Relaxed structures: Fm-3m MgO(100) on R-3m B6P(10-11)

6 cells of MgO(100) on 2 of B6P(10-11), with [011] along [1-210]; the film is strained by +0.9% and −3.1% in the plane and +0.8% along its normal. The learned potential PET-MAD placed the film on the substrate, for up to three pairs of terminations. DFT then relaxed up to 6 Å on each side of the interface, with the rest of the substrate held and the rest of the film rigid, and the same atoms of each slab alone.

The interface (96 B, 54 Mg, 54 O and 16 P atoms), relaxed in r2SCAN+rVV10:
220
Lattice="-3.4073 4.905 0 -7.0609 -4.905 0 0 0 51.2" pbc="T T F"
P -6.013 -0.545 6.689
P -4.186 4.36 6.689
B -8.741 -2.436 7.478
B -3.507 -2.436 7.478
B -8.269 1.526 7.535
B -3.035 1.526 7.535
B -5.042 -1.701 7.887
B -6.76 0.77 7.886
B -1.526 0.77 7.886
B -3.215 3.204 7.887
B -5.945 -2.987 8.831
B -7.638 -2.868 8.76
B -8.76 -1.252 8.76
B -3.526 -1.252 8.76
B -8.285 0.376 8.832
B -3.051 0.376 8.832
B -4.118 1.918 8.831
B -5.811 2.037 8.76
B -4.987 -1.753 9.666
B -6.792 0.843 9.665
B -1.558 0.843 9.665
B -3.161 3.152 9.666
B -8.653 -2.376 10.129
B -3.419 -2.375 10.129
B -4.878 -3.388 10.313
B -3.051 1.517 10.313
P -5.971 -0.512 10.719
P -0.737 -0.512 10.719
P -7.657 -1.683 11.605
P -2.422 -1.683 11.605
B -5.337 -3.707 11.977
B -3.51 1.198 11.977
B -6.808 -4.729 12.185
B -4.981 0.176 12.185
B -6.832 -3.048 12.653
B -8.648 -0.434 12.653
B -3.414 -0.434 12.653
B -5.005 1.857 12.653
B -5.337 -2.566 13.465
B -7.674 0.799 13.465
B -2.44 0.799 13.465
B -3.51 2.339 13.465
B -4.885 -0.899 13.586
B -5.955 0.641 13.586
B -0.721 0.641 13.586
B -3.058 4.006 13.586
B -6.808 -3.031 14.398
B -8.624 -0.417 14.398
B -3.39 -0.417 14.398
B -4.981 1.874 14.398
B -5.241 -3.641 14.866
B -3.414 1.264 14.866
B -6.712 -4.663 15.074
B -4.885 0.242 15.074
P -7.799 -1.782 15.446
P -2.565 -1.782 15.446
P -4.249 -2.952 16.343
P -2.422 1.953 16.343
B -5.337 -0.071 16.715
B -0.103 -0.071 16.715
B -6.808 -1.093 16.923
B -1.574 -1.093 16.923
B -5.241 -1.703 17.391
B -6.832 0.588 17.391
B -1.598 0.588 17.391
B -3.414 3.202 17.391
B -7.163 -3.835 18.203
B -9.501 -0.47 18.203
B -4.267 -0.47 18.203
B -5.337 1.07 18.203
B -6.712 -2.168 18.324
B -7.782 -0.628 18.324
B -2.548 -0.628 18.324
B -4.885 2.737 18.324
B -5.216 -1.686 19.136
B -6.808 0.605 19.136
B -1.574 0.605 19.136
B -3.39 3.219 19.136
B -5.241 -0.005 19.604
B -0.007 -0.005 19.604
B -6.712 -1.027 19.812
B -1.478 -1.027 19.812
P -4.375 -3.039 20.151
P -2.569 1.851 20.215
P -6.096 -4.234 21.087
P -4.229 0.699 21.076
B -7.268 -1.412 21.392
B -3.294 -2.288 21.52
B -1.869 -1.298 21.526
B -8.703 -2.409 21.774
B -7.094 -3.011 22.149
B -8.705 -0.692 22.15
B -3.396 -0.644 22.139
B -5.196 1.948 22.138
B -4.427 -1.906 22.748
B -6.093 -1.707 22.688
B -7.134 -0.209 22.688
B -6.739 1.422 22.748
B -2.008 -0.234 23.217
B -4.328 3.105 23.217
B -1.396 1.464 23.285
B -2.523 3.086 23.285
B -6.747 -2.834 23.916
B -3.719 -0.797 23.923
B -8.419 -0.428 23.916
B -5.452 1.698 23.922
B -3.749 -2.604 24.219
B -6.733 -1.041 24.194
B -8.198 -2.059 24.383
B -2.279 -1.583 24.351
P -5.334 -3.705 24.96
P -5.146 0.061 24.955
Mg -5.552 -3.845 27.611
O -7.602 -3.429 27.614
O -9.286 -1.005 27.616
O -2.858 -0.174 27.618
Mg -4.907 0.24 27.61
O -4.58 2.304 27.616
Mg -3.21 -2.217 27.685
O -5.23 -1.803 27.676
Mg -7.248 -1.386 27.687
Mg -0.843 -0.573 27.667
O -6.933 0.65 27.676
Mg -2.557 1.872 27.668
O -5.562 -3.851 29.767
Mg -7.58 -3.436 29.763
O -3.195 -2.207 29.777
Mg -5.229 -1.802 29.759
O -7.263 -1.397 29.777
Mg -9.285 -0.982 29.762
O -0.845 -0.574 29.764
Mg -2.879 -0.167 29.762
O -4.897 0.247 29.768
Mg -6.933 0.651 29.759
O -2.552 1.876 29.764
Mg -4.581 2.283 29.762
Mg -5.554 -3.845 31.876
O -7.584 -3.437 31.882
Mg -3.2 -2.21 31.879
O -5.229 -1.802 31.881
Mg -7.258 -1.393 31.88
O -9.288 -0.985 31.882
Mg -0.847 -0.575 31.88
O -2.874 -0.166 31.881
Mg -4.904 0.242 31.876
O -6.933 0.651 31.881
Mg -2.551 1.877 31.88
O -4.578 2.287 31.881
O -5.554 -3.845 33.994
Mg -7.583 -3.437 33.994
O -3.2 -2.21 33.994
Mg -5.229 -1.802 33.994
O -7.258 -1.393 33.994
Mg -9.287 -0.984 33.994
O -0.847 -0.575 33.994
Mg -2.876 -0.167 33.994
O -4.904 0.242 33.994
Mg -6.933 0.651 33.994
O -2.55 1.877 33.994
Mg -4.579 2.286 33.994
Mg -5.554 -3.845 36.103
O -7.583 -3.437 36.103
Mg -3.2 -2.21 36.103
O -5.229 -1.802 36.103
Mg -7.258 -1.393 36.103
O -9.287 -0.984 36.103
Mg -0.847 -0.575 36.103
O -2.876 -0.167 36.103
Mg -4.904 0.242 36.103
O -6.933 0.651 36.103
Mg -2.55 1.877 36.103
O -4.579 2.286 36.103
O -5.554 -3.845 38.212
Mg -7.583 -3.437 38.212
O -3.2 -2.21 38.212
Mg -5.229 -1.802 38.212
O -7.258 -1.393 38.212
Mg -9.287 -0.984 38.212
O -0.847 -0.575 38.212
Mg -2.876 -0.167 38.212
O -4.904 0.242 38.212
Mg -6.933 0.651 38.212
O -2.55 1.877 38.212
Mg -4.579 2.286 38.212
Mg -5.556 -3.847 40.324
O -7.585 -3.438 40.305
Mg -3.202 -2.212 40.324
O -5.231 -1.803 40.305
Mg -7.26 -1.394 40.324
O -9.288 -0.985 40.305
Mg -0.849 -0.577 40.324
O -2.877 -0.168 40.305
Mg -4.906 0.241 40.324
O -6.935 0.65 40.305
Mg -2.552 1.876 40.324
O -4.581 2.285 40.305
O -5.557 -3.848 42.41
Mg -7.585 -3.439 42.428
O -3.204 -2.213 42.41
Mg -5.232 -1.804 42.428
O -7.261 -1.395 42.41
Mg -9.289 -0.987 42.428
O -0.85 -0.578 42.41
Mg -2.878 -0.169 42.428
O -4.907 0.24 42.41
Mg -6.936 0.648 42.428
O -2.554 1.875 42.41
Mg -4.582 2.283 42.428
Mg -5.557 -3.849 44.528
O -7.586 -3.44 44.542
Mg -3.204 -2.214 44.528
O -5.232 -1.805 44.542
Mg -7.261 -1.397 44.528
O -9.289 -0.987 44.542
Mg -0.85 -0.579 44.528
O -2.878 -0.17 44.542
Mg -4.907 0.238 44.528
O -6.936 0.648 44.542
Mg -2.554 1.873 44.528
O -4.582 2.283 44.542

The strained slab of Fm-3m MgO(100) alone (54 Mg and 54 O atoms), relaxed in r2SCAN+rVV10:
108
Lattice="-3.4073 4.905 0 -7.0609 -4.905 0 0 0 30.24" pbc="T T F"
O -7.579 -3.432 6.646
O -5.225 -1.797 6.646
O -9.282 -0.98 6.646
O -2.871 -0.162 6.646
O -6.929 0.655 6.646
O -4.575 2.29 6.646
Mg -5.55 -3.841 6.685
Mg -3.196 -2.206 6.685
Mg -7.254 -1.388 6.685
Mg -0.843 -0.571 6.685
Mg -4.9 0.247 6.685
Mg -2.546 1.882 6.685
O -5.55 -3.841 8.786
Mg -7.579 -3.432 8.779
O -3.196 -2.206 8.786
Mg -5.225 -1.797 8.779
O -7.254 -1.388 8.786
Mg -9.282 -0.98 8.779
O -0.843 -0.571 8.786
Mg -2.871 -0.162 8.779
O -4.9 0.247 8.786
Mg -6.929 0.656 8.779
O -2.546 1.882 8.786
Mg -4.575 2.291 8.779
Mg -5.55 -3.841 10.898
O -7.578 -3.432 10.897
Mg -3.196 -2.205 10.898
O -5.225 -1.797 10.897
Mg -7.253 -1.388 10.898
O -9.282 -0.979 10.897
Mg -0.842 -0.571 10.898
O -2.871 -0.162 10.897
Mg -4.9 0.247 10.898
O -6.928 0.656 10.897
Mg -2.546 1.882 10.898
O -4.575 2.291 10.897
O -5.55 -3.84 13.011
Mg -7.578 -3.432 13.011
O -3.196 -2.205 13.011
Mg -5.224 -1.797 13.011
O -7.253 -1.388 13.011
Mg -9.282 -0.979 13.011
O -0.842 -0.57 13.011
Mg -2.871 -0.162 13.011
O -4.899 0.247 13.011
Mg -6.928 0.656 13.011
O -2.546 1.882 13.011
Mg -4.574 2.291 13.011
Mg -5.55 -3.84 15.12
O -7.578 -3.432 15.12
Mg -3.196 -2.205 15.12
O -5.224 -1.797 15.12
Mg -7.253 -1.388 15.12
O -9.282 -0.979 15.12
Mg -0.842 -0.57 15.12
O -2.871 -0.162 15.12
Mg -4.899 0.247 15.12
O -6.928 0.656 15.12
Mg -2.546 1.882 15.12
O -4.574 2.291 15.12
O -5.55 -3.84 17.229
Mg -7.578 -3.432 17.229
O -3.196 -2.205 17.229
Mg -5.224 -1.797 17.229
O -7.253 -1.388 17.229
Mg -9.282 -0.979 17.229
O -0.842 -0.57 17.229
Mg -2.871 -0.162 17.229
O -4.899 0.247 17.229
Mg -6.928 0.656 17.229
O -2.546 1.882 17.229
Mg -4.574 2.291 17.229
Mg -5.551 -3.842 19.341
O -7.58 -3.433 19.323
Mg -3.198 -2.207 19.341
O -5.226 -1.798 19.323
Mg -7.255 -1.389 19.341
O -9.284 -0.98 19.323
Mg -0.844 -0.572 19.341
O -2.873 -0.163 19.323
Mg -4.901 0.246 19.341
O -6.93 0.655 19.323
Mg -2.548 1.881 19.341
O -4.576 2.29 19.323
O -5.553 -3.843 21.427
Mg -7.581 -3.434 21.446
O -3.199 -2.208 21.427
Mg -5.227 -1.799 21.446
O -7.256 -1.39 21.427
Mg -9.284 -0.982 21.446
O -0.845 -0.573 21.427
Mg -2.873 -0.164 21.446
O -4.903 0.245 21.427
Mg -6.931 0.653 21.446
O -2.549 1.88 21.427
Mg -4.577 2.288 21.446
Mg -5.553 -3.844 23.546
Mg -3.199 -2.209 23.546
Mg -7.256 -1.392 23.546
Mg -0.845 -0.574 23.546
Mg -4.903 0.244 23.546
Mg -2.549 1.878 23.546
O -7.581 -3.435 23.56
O -5.227 -1.8 23.56
O -9.285 -0.982 23.56
O -2.874 -0.165 23.56
O -6.931 0.653 23.56
O -4.577 2.288 23.56
